Relaxed structures: Fm-3m Pt(100) on P4/mmm BaNb7O9(001)

9 cells of Pt(100) on 4 of BaNb7O9(001), with [01-1] along [100]; the film is strained by +0.4% and +0.4% in the plane and −0.6% along its normal. The learned potential PET-MAD placed the film on the substrate, for up to three pairs of terminations. DFT then relaxed up to 6 Å on each side of the interface, with the rest of the substrate held and the rest of the film rigid, and the same atoms of each slab alone.

The interface (Ba4Nb28O36Pt54), relaxed in r2SCAN+rVV10:
122
Lattice="8.3824 0 0 0 8.3824 0 0 0 35.84" pbc="T T F"
O 2.09 2.096 6.564
O 6.281 2.096 6.564
O 2.09 6.287 6.564
O 6.281 6.287 6.564
Ba 0.002 0.002 6.67
Ba 4.193 0.002 6.67
Ba 0.002 4.193 6.67
Ba 4.193 4.193 6.67
O 2.094 0 8.5
O 6.285 0 8.5
O 0 2.099 8.5
O 4.191 2.099 8.5
O 2.094 4.191 8.5
O 6.285 4.191 8.5
O 0 6.29 8.5
O 4.191 6.29 8.5
Nb 2.096 2.097 8.611
Nb 6.287 2.097 8.611
Nb 2.096 6.288 8.611
Nb 6.287 6.288 8.611
Nb -0.001 2.093 10.606
Nb 4.191 2.093 10.606
Nb 2.098 4.189 10.607
Nb 6.289 4.189 10.607
Nb -0.001 6.285 10.606
Nb 4.191 6.285 10.606
Nb 2.098 8.381 10.607
Nb 6.289 8.381 10.607
O 0.001 4.19 10.692
O 4.192 4.19 10.692
O 0.001 8.381 10.692
O 4.192 8.381 10.692
O 2.096 0.003 12.724
O 6.287 0.001 12.714
O 0.005 2.094 12.724
O 4.187 2.094 12.724
O 2.096 4.185 12.724
O 6.287 4.187 12.714
O 0.003 6.285 12.714
O 4.189 6.285 12.713
Nb 2.096 2.094 12.809
Nb 6.287 2.094 12.825
Nb 2.096 6.285 12.825
Nb 6.287 6.285 12.807
O 0.002 0 14.835
O 4.19 0 14.834
O 0.002 4.188 14.835
O 4.19 4.188 14.835
Nb 2.096 0.027 14.91
Nb 0.029 2.094 14.909
Nb 4.162 2.094 14.909
Nb 2.096 4.16 14.909
Nb 6.287 4.216 14.873
Nb 4.219 6.285 14.873
Nb 8.355 6.285 14.873
Nb 6.287 8.354 14.873
O 6.287 0.015 16.839
O 6.287 4.173 16.839
O 0.017 6.285 16.839
O 4.176 6.285 16.839
O 4.263 2.095 16.857
O 8.31 2.094 16.857
O 2.097 4.262 16.857
O 2.097 8.307 16.857
Nb 6.287 6.286 17.018
Nb 6.289 2.095 17.407
Nb 2.097 6.285 17.407
Nb 2.1 2.096 17.58
Pt 0.743 0.739 19.552
Pt 3.457 0.739 19.552
Pt 6.291 0.737 19.584
Pt 0.743 3.453 19.552
Pt 3.457 3.453 19.552
Pt 6.291 3.454 19.584
Pt 0.74 6.287 19.585
Pt 3.458 6.287 19.584
Pt 6.291 6.287 19.571
Pt 4.894 4.891 21.535
Pt 7.687 4.891 21.535
Pt 4.894 7.684 21.535
Pt 7.687 7.684 21.536
Pt 2.1 2.096 21.607
Pt 4.881 2.096 21.579
Pt 7.701 2.096 21.579
Pt 2.1 4.877 21.579
Pt 2.1 7.697 21.579
Pt 0.697 0.693 23.515
Pt 3.502 0.693 23.515
Pt 6.291 0.696 23.51
Pt 0.697 3.498 23.515
Pt 3.502 3.498 23.515
Pt 6.291 3.496 23.51
Pt 0.699 6.287 23.51
Pt 3.5 6.287 23.51
Pt 6.291 6.287 23.522
Pt 2.1 2.096 25.429
Pt 4.894 2.096 25.429
Pt 7.688 2.096 25.429
Pt 2.1 4.89 25.429
Pt 4.894 4.89 25.429
Pt 7.688 4.89 25.429
Pt 2.1 7.684 25.429
Pt 4.894 7.684 25.429
Pt 7.688 7.684 25.429
Pt 0.704 0.698 27.378
Pt 3.498 0.698 27.378
Pt 6.292 0.698 27.378
Pt 0.704 3.493 27.378
Pt 3.498 3.493 27.378
Pt 6.292 3.493 27.378
Pt 0.704 6.287 27.378
Pt 3.498 6.287 27.378
Pt 6.292 6.287 27.378
Pt 2.102 2.098 29.277
Pt 4.896 2.098 29.277
Pt 7.69 2.098 29.277
Pt 2.102 4.892 29.277
Pt 4.896 4.892 29.277
Pt 7.69 4.892 29.277
Pt 2.102 7.686 29.277
Pt 4.896 7.686 29.277
Pt 7.69 7.686 29.277

The strained slab of Fm-3m Pt(100) alone (Pt54), relaxed in r2SCAN+rVV10:
54
Lattice="8.3824 0 0 0 8.3824 0 0 0 23.04" pbc="T T F"
Pt 0.705 0.696 6.714
Pt 3.5 0.696 6.714
Pt 6.294 0.696 6.714
Pt 0.705 3.49 6.714
Pt 3.499 3.49 6.714
Pt 6.293 3.49 6.714
Pt 0.705 6.284 6.714
Pt 3.5 6.284 6.714
Pt 6.294 6.284 6.714
Pt 2.102 2.093 8.627
Pt 4.897 2.093 8.627
Pt 7.691 2.093 8.627
Pt 2.103 4.887 8.627
Pt 4.897 4.887 8.627
Pt 7.691 4.887 8.627
Pt 2.103 7.681 8.627
Pt 4.897 7.681 8.628
Pt 7.691 7.681 8.628
Pt 0.705 0.695 10.563
Pt 3.499 0.695 10.563
Pt 6.293 0.695 10.563
Pt 0.705 3.489 10.563
Pt 3.499 3.489 10.563
Pt 6.293 3.489 10.563
Pt 0.705 6.283 10.563
Pt 3.499 6.283 10.563
Pt 6.293 6.283 10.563
Pt 2.102 2.091 12.492
Pt 4.896 2.091 12.492
Pt 7.69 2.091 12.492
Pt 2.102 4.885 12.492
Pt 4.896 4.885 12.492
Pt 7.69 4.885 12.492
Pt 2.102 7.68 12.492
Pt 4.896 7.68 12.492
Pt 7.69 7.68 12.492
Pt 0.706 0.694 14.44
Pt 3.5 0.694 14.44
Pt 6.294 0.694 14.44
Pt 0.706 3.488 14.44
Pt 3.5 3.488 14.44
Pt 6.294 3.488 14.44
Pt 0.706 6.282 14.44
Pt 3.5 6.282 14.44
Pt 6.294 6.282 14.44
Pt 2.104 2.093 16.34
Pt 4.898 2.093 16.34
Pt 7.692 2.093 16.34
Pt 2.104 4.887 16.34
Pt 4.898 4.887 16.34
Pt 7.692 4.887 16.34
Pt 2.104 7.681 16.34
Pt 4.898 7.681 16.34
Pt 7.692 7.681 16.34

The interface (Ba4Nb28O36Pt54), relaxed in r2SCAN+rVV10:
122
Lattice="8.3824 0 0 0 8.3824 0 0 0 38.4" pbc="T T F"
O 2.085 0.005 7.618
O 6.276 0.005 7.618
O 4.185 2.095 7.62
O 8.377 2.095 7.62
O 2.085 4.196 7.618
O 6.276 4.196 7.618
O 4.185 6.286 7.62
O 8.377 6.286 7.62
Nb 2.094 2.106 7.749
Nb 6.286 2.106 7.749
Nb 2.094 6.297 7.749
Nb 6.286 6.297 7.749
Nb 4.185 2.099 9.649
Nb 8.377 2.099 9.649
Nb 2.093 4.183 9.65
Nb 6.284 4.183 9.65
Nb 4.185 6.29 9.649
Nb 8.377 6.29 9.649
Nb 2.093 8.374 9.65
Nb 6.284 8.374 9.65
O 4.188 0.003 9.815
O 8.379 0.003 9.815
O 4.188 4.194 9.815
O 8.379 4.194 9.815
O 2.086 0.005 11.838
O 6.277 0.005 11.838
O 4.187 2.096 11.839
O 8.378 2.096 11.839
O 2.086 4.196 11.838
O 6.277 4.196 11.838
O 4.187 6.287 11.839
O 8.378 6.287 11.839
Nb 2.093 2.099 11.872
Nb 6.284 2.099 11.872
Nb 2.093 6.29 11.872
Nb 6.284 6.29 11.872
O 4.186 0.003 13.92
O 8.377 0.003 13.921
O 4.186 4.194 13.919
O 8.377 4.194 13.92
Nb 6.281 0.002 13.962
Nb 4.187 2.099 13.961
Nb 8.374 2.099 13.962
Nb 2.09 4.194 13.961
Nb 6.281 4.19 13.961
Nb 4.183 6.291 13.961
Nb 8.378 6.291 13.961
Nb 2.09 8.381 13.961
O 2.088 0.005 16.049
O 6.282 0.003 16.045
O 4.185 2.096 16.048
O 8.378 2.094 16.047
O 2.09 4.195 16.046
O 6.279 4.197 16.049
O 4.187 6.285 16.047
O 8.376 6.289 16.047
Nb 2.092 2.1 16.059
Nb 6.279 2.101 16.057
Nb 2.091 6.288 16.059
Nb 6.279 6.288 16.064
O 2.089 2.115 17.974
O 6.285 2.096 17.973
O 2.09 6.291 17.972
O 6.283 6.312 17.973
Ba 4.183 0.008 18.326
Ba 0.011 4.178 18.327
Ba 4.182 4.189 18.342
Ba 8.364 8.38 18.289
Pt 2.754 2.717 21.155
Pt 5.567 2.716 21.158
Pt 8.352 2.715 21.22
Pt 2.753 5.53 21.163
Pt 5.568 5.53 21.166
Pt 8.351 5.532 21.228
Pt 2.752 8.314 21.222
Pt 5.569 8.313 21.225
Pt 8.352 8.314 21.297
Pt 4.161 1.346 23.131
Pt 1.383 4.122 23.133
Pt 4.16 4.121 23.096
Pt 6.94 4.122 23.134
Pt 4.16 6.903 23.135
Pt 1.38 1.342 23.171
Pt 6.943 1.342 23.173
Pt 1.379 6.906 23.175
Pt 6.944 6.906 23.177
Pt 2.771 2.733 25.087
Pt 5.551 2.733 25.087
Pt 8.352 2.734 25.09
Pt 2.771 5.513 25.087
Pt 5.551 5.513 25.087
Pt 8.352 5.512 25.091
Pt 2.772 8.315 25.09
Pt 5.55 8.315 25.091
Pt 8.353 8.316 25.102
Pt 1.367 1.329 27.006
Pt 4.161 1.329 27.006
Pt 6.955 1.329 27.006
Pt 1.367 4.123 27.006
Pt 4.161 4.123 27.006
Pt 6.955 4.123 27.006
Pt 1.367 6.918 27.006
Pt 4.161 6.918 27.006
Pt 6.955 6.918 27.006
Pt 2.765 2.726 28.955
Pt 5.559 2.726 28.955
Pt 8.353 2.726 28.955
Pt 2.765 5.52 28.955
Pt 5.559 5.52 28.955
Pt 8.353 5.52 28.955
Pt 2.765 8.314 28.955
Pt 5.559 8.314 28.955
Pt 8.353 8.314 28.955
Pt 1.369 1.331 30.855
Pt 4.163 1.331 30.855
Pt 6.957 1.331 30.855
Pt 1.369 4.125 30.855
Pt 4.163 4.125 30.855
Pt 6.957 4.125 30.855
Pt 1.369 6.919 30.855
Pt 4.163 6.919 30.855
Pt 6.957 6.919 30.855
